Relaxed surfaces of Ho2PtGa8 (P4/mmm)

Miller indices refer to the conventional cell with roughly a = 4.4 Å, c = 11.0 Å. A slab's termination, or an adsorbate's site, needn't be the most stable one. Unless it was free, the lattice is the bulk crystal's, which may come from another functional.

A (113) slab with H added as an adsorbate (32 Ga, 1 H, 8 Ho and 4 Pt atoms), relaxed in RPBE with the first 22 atoms held:
45
Lattice="6.2025 0 0 3.1013 14.5835 0 0 0 23.0762" pbc="T T F"
Ga 4.564 14.56 6.248
Ga 7.839 14.561 6.251
Ga 3.102 2.619 6.394
Ho 6.202 2.577 6.64
Ga 1.709 5.156 6.627
Ga 4.492 5.157 6.628
Ga 6.203 8.121 6.749
Ga 4.621 10.62 6.724
Ga 7.782 10.62 6.732
Pt 6.202 12.664 6.843
Ho 3.1 7.963 6.939
Ga 4.596 12.682 8.8
Ga 7.806 12.681 8.802
Ga 6.201 0.629 8.934
Ho 3.101 0.684 8.96
Ga 1.631 3.365 9.024
Ga 4.571 3.366 9.023
Ho 6.204 5.969 9.21
Pt 3.101 10.611 9.15
Ga 3.103 6.028 9.303
Ga 4.721 8.617 9.295
Ga 7.68 8.618 9.293
Ga 4.585 10.617 11.287
Ga 7.815 10.635 11.277
Ga 6.202 13.24 11.262
Pt 6.21 8.61 11.409
Ho 3.107 13.287 11.39
Ga 4.648 1.377 11.478
Ga 1.68 1.312 11.556
Ho 3.107 4.03 11.601
Ga 6.216 4.084 11.627
Ga 1.591 6.608 11.789
Ga 4.656 6.593 11.817
Ho 6.201 11.334 13.637
Ga 4.691 8.704 13.832
Ga 7.692 8.685 13.828
Ga 3.089 11.135 13.837
Ho 6.213 2.108 13.901
Pt 3.104 6.629 13.91
Ga 7.584 14.134 13.922
Ga 4.797 14.116 13.993
Ga 3.1 2.077 14.142
Ga 1.451 4.693 14.298
Ga 4.755 4.681 14.293
H 3.117 6.868 15.51

A (113) slab with H added as an adsorbate (32 Ga, 1 H, 8 Ho and 4 Pt atoms), relaxed in RPBE with the first 22 atoms held:
45
Lattice="6.2025 0 0 3.1013 14.5835 0 0 0 23.0762" pbc="T T F"
Ga 4.564 14.56 6.248
Ga 7.839 14.561 6.251
Ga 3.102 2.619 6.394
Ho 6.202 2.577 6.64
Ga 1.709 5.156 6.627
Ga 4.492 5.157 6.628
Ga 6.203 8.121 6.749
Ga 4.621 10.62 6.724
Ga 7.782 10.62 6.732
Pt 6.202 12.664 6.843
Ho 3.1 7.963 6.939
Ga 4.596 12.682 8.8
Ga 7.806 12.681 8.802
Ga 6.201 0.629 8.934
Ho 3.101 0.684 8.96
Ga 1.631 3.365 9.024
Ga 4.571 3.366 9.023
Ho 6.204 5.969 9.21
Pt 3.101 10.611 9.15
Ga 3.103 6.028 9.303
Ga 4.721 8.617 9.295
Ga 7.68 8.618 9.293
Ga 4.628 10.669 11.242
Ga 7.859 10.656 11.276
Ga 6.192 13.281 11.287
Ho 3.098 13.308 11.362
Ga 1.63 1.336 11.537
Ga 4.622 1.36 11.506
Pt 6.23 8.672 11.461
Ho 3.109 4.017 11.606
Ga 6.205 4.083 11.651
Ga 1.557 6.589 11.695
Ga 4.705 6.609 11.797
Ho 6.25 11.302 13.628
Pt 3.068 6.63 13.745
Ga 3.219 11.367 13.773
Ho 6.209 2.127 13.925
Ga 7.458 8.41 13.905
Ga 4.564 8.703 13.903
Ga 7.618 14.118 13.944
Ga 4.821 14.135 13.987
Ga 3.123 2.078 14.124
Ga 1.464 4.708 14.335
Ga 4.725 4.729 14.344
H 8.03 10.212 14.413

A (113) slab with NH2 added as an adsorbate (32 Ga, 2 H, 8 Ho, 1 N and 4 Pt atoms), relaxed in RPBE with the first 22 atoms held:
47
Lattice="6.2025 0 0 3.1013 14.5835 0 0 0 23.0762" pbc="T T F"
Ga 4.564 14.56 6.248
Ga 7.839 14.561 6.251
Ga 3.102 2.619 6.394
Ho 6.202 2.577 6.64
Ga 1.709 5.156 6.627
Ga 4.492 5.157 6.628
Ga 6.203 8.121 6.749
Ga 4.621 10.62 6.724
Ga 7.782 10.62 6.732
Pt 6.202 12.664 6.843
Ho 3.1 7.963 6.939
Ga 4.596 12.682 8.8
Ga 7.806 12.681 8.802
Ga 6.201 0.629 8.934
Ho 3.101 0.684 8.96
Ga 1.631 3.365 9.024
Ga 4.571 3.366 9.023
Ho 6.204 5.969 9.21
Pt 3.101 10.611 9.15
Ga 3.103 6.028 9.303
Ga 4.721 8.617 9.295
Ga 7.68 8.618 9.293
Ga 6.232 13.172 11.244
Ga 4.569 10.637 11.277
Ga 7.825 10.629 11.288
Ga 1.346 1.464 11.368
Pt 6.186 8.643 11.424
Ho 3.139 13.304 11.361
Ga 6.236 4.039 11.619
Ga 4.326 1.192 11.734
Ho 3.134 3.978 11.656
Ga 4.584 6.66 11.677
Ga 1.419 6.538 11.841
Ho 6.144 11.261 13.64
Pt 3.096 6.654 13.734
Ga 3.036 11.125 13.836
Ga 7.654 13.817 13.846
Ga 4.896 14.229 13.782
Ga 4.694 8.649 13.869
Ga 7.695 8.656 13.876
Ho 6.08 2.101 14.034
Ga 4.974 4.978 14.06
Ga 2.904 2.143 14.197
Ga 1.523 4.724 14.409
N 4.388 2.027 15.679
H 4.205 1.194 16.244
H 4.275 2.832 16.303

A (113) slab with NH2 added as an adsorbate (32 Ga, 2 H, 8 Ho, 1 N and 4 Pt atoms), relaxed in RPBE with the first 22 atoms held:
47
Lattice="6.2025 0 0 3.1013 14.5835 0 0 0 23.0762" pbc="T T F"
Ga 4.564 14.56 6.248
Ga 7.839 14.561 6.251
Ga 3.102 2.619 6.394
Ho 6.202 2.577 6.64
Ga 1.709 5.156 6.627
Ga 4.492 5.157 6.628
Ga 6.203 8.121 6.749
Ga 4.621 10.62 6.724
Ga 7.782 10.62 6.732
Pt 6.202 12.664 6.843
Ho 3.1 7.963 6.939
Ga 4.596 12.682 8.8
Ga 7.806 12.681 8.802
Ga 6.201 0.629 8.934
Ho 3.101 0.684 8.96
Ga 1.631 3.365 9.024
Ga 4.571 3.366 9.023
Ho 6.204 5.969 9.21
Pt 3.101 10.611 9.15
Ga 3.103 6.028 9.303
Ga 4.721 8.617 9.295
Ga 7.68 8.618 9.293
Ga 6.198 12.979 11.146
Ga 1.343 1.588 11.235
Ga 4.873 1.589 11.251
Ga 4.569 10.595 11.302
Ga 7.835 10.617 11.306
Pt 6.216 8.616 11.423
Ho 3.096 13.318 11.459
Ho 3.099 3.994 11.649
Ga 6.203 4.102 11.701
Ga 1.536 6.587 11.757
Ga 4.677 6.6 11.781
Ga 3.108 0.451 12.94
Ga 3.074 11.03 13.695
Ho 6.16 11.289 13.748
Pt 3.095 6.584 13.752
Ho 6.234 2.036 13.918
Ga 4.654 8.646 13.867
Ga 7.691 8.611 13.859
Ga 1.373 4.741 14.284
Ga 4.831 4.735 14.281
Ga 3.951 13.663 14.485
Ga 3.112 2.592 14.652
N 5.476 12.69 15.535
H 6.096 13.404 15.931
H 5.062 12.198 16.335

A (113) slab (32 Ga, 8 Ho and 4 Pt atoms), relaxed in RPBE with the first 22 atoms held:
44
Lattice="6.2025 0 0 3.1013 14.5835 0 0 0 23.0762" pbc="T T F"
Ga 4.564 14.56 6.248
Ga 7.839 14.561 6.251
Ga 3.102 2.619 6.394
Ho 6.202 2.577 6.64
Ga 1.709 5.156 6.627
Ga 4.492 5.157 6.628
Ga 6.203 8.121 6.749
Ga 4.621 10.62 6.724
Ga 7.782 10.62 6.732
Pt 6.202 12.664 6.843
Ho 3.1 7.963 6.939
Ga 4.596 12.682 8.8
Ga 7.806 12.681 8.802
Ga 6.201 0.629 8.934
Ho 3.101 0.684 8.96
Ga 1.631 3.365 9.024
Ga 4.571 3.366 9.023
Ho 6.204 5.969 9.21
Pt 3.101 10.611 9.15
Ga 3.103 6.028 9.303
Ga 4.721 8.617 9.295
Ga 7.68 8.618 9.293
Ga 4.585 10.653 11.284
Ga 7.835 10.65 11.287
Ga 6.203 13.243 11.267
Pt 6.206 8.656 11.422
Ho 3.108 13.314 11.375
Ga 4.631 1.363 11.498
Ga 1.669 1.314 11.559
Ho 3.105 4.005 11.612
Ga 6.213 4.071 11.641
Ga 1.514 6.599 11.77
Ga 4.712 6.588 11.782
Ho 6.212 11.314 13.637
Pt 3.105 6.617 13.74
Ga 3.111 11.163 13.836
Ho 6.211 2.109 13.92
Ga 4.688 8.663 13.85
Ga 7.721 8.655 13.862
Ga 7.586 14.122 13.92
Ga 4.805 14.101 13.964
Ga 3.1 2.056 14.165
Ga 1.466 4.716 14.316
Ga 4.748 4.712 14.312
